Computed properties of Cd2InSbO6 (R3)

This crystal was modelled from Mg2InSbO6 (R3; itself a constructed crystal) by replacing Mg by Cd.

Method
Structure relaxed by r2SCAN in the program VASP. Relaxed separately: the hybrid HSE06 (VASP), PBEsol (VASP) and the machine-learned potential SevenNet-0+D3(BJ).

Computing times, on virtual CPUs of a shared Intel Xeon server
Method | k-points | One run
r2SCAN (VASP) | 6×6×6 | 6.7 min on 1 CPU
PBEsol (VASP) | 6×6×6 | 2.1 min on 1 CPU
revTPSS (VASP) | 6×6×6 | 8.2 min on 1 CPU
RS-DDH (VASP) | 4×4×4 | 8.2 min on 16 CPUs
HSE06 (VASP) | 3×3×3 | 3.4 min on 16 CPUs
SevenNet-0+D3(BJ) | n/a | under 1 s on 1 CPU
One run is the wall time to compute the 10-atom cell from scratch, at fixed geometry with those k-points, plus any analysis of its bands, orbitals and charges, which differs between methods. One run of RS-DDH (VASP) leaves out the run for its permittivity. Semilocal runs correct the energies, forces and stresses of HSE06 (VASP) for a coarse k-mesh, and a single run's time leaves them out.

Spin-orbit coupling is left out of the properties listed below, though the crystal holds Sb. The HSE06 k-mesh is coarse, which can put its gap about 0.05 eV off.

Structure
The crystal is trigonal, R3 (No. 146, hexagonal axes), with a = 5.561 Å, c = 14.107 Å. Its sites are O 9b (0.2931, 0.3644, 0.2802), 9b (0.3375, 0.0606, 0.1081); Cd 3a (0, 0, 0.9775), 3a (0, 0, 0.4749); In 3a (0, 0, 0.2059); Sb 3a (0, 0, 0.7017). Cd has 6 O at 2.21 to 2.53 Å; In has 6 O at 2.13 to 2.22 Å; Sb has 6 O at 1.98 to 2.01 Å.

Properties
Property | r2SCAN | HSE06 | PBEsol | SevenNet-0+D3(BJ)
Band gap (eV) | 1.38 | 2.40 | 0.67 | n/a
Formation energy (eV/atom) | −1.600 | −1.406 | −1.429 | −1.455
Volume per atom (Å³) | 12.59 | 12.57 | 12.60 | 12.86
Bulk modulus (GPa) | 165 | n/a | 156 | 149
Harmonic-mean electron mass (m_e) | 0.189 | 0.208 | 0.151 | n/a
Harmonic-mean hole mass (m_e) | 2.41 | 2.39 | 2.27 | n/a
Shear modulus (GPa) | 70 | n/a | 63 | 58
Debye temperature from elasticity (K) | 441 | n/a | 421 | 405
Highest TO phonon at Γ (cm⁻¹) | n/a | n/a | 681 | 662

In r2SCAN the valence edge is mainly O p. In GPAW, PBEsol gives a band gap of 0.76 eV (while in VASP it gives 0.67 eV).

Stability
At 0 K, PBEsol finds no imaginary vibration at the zone centre.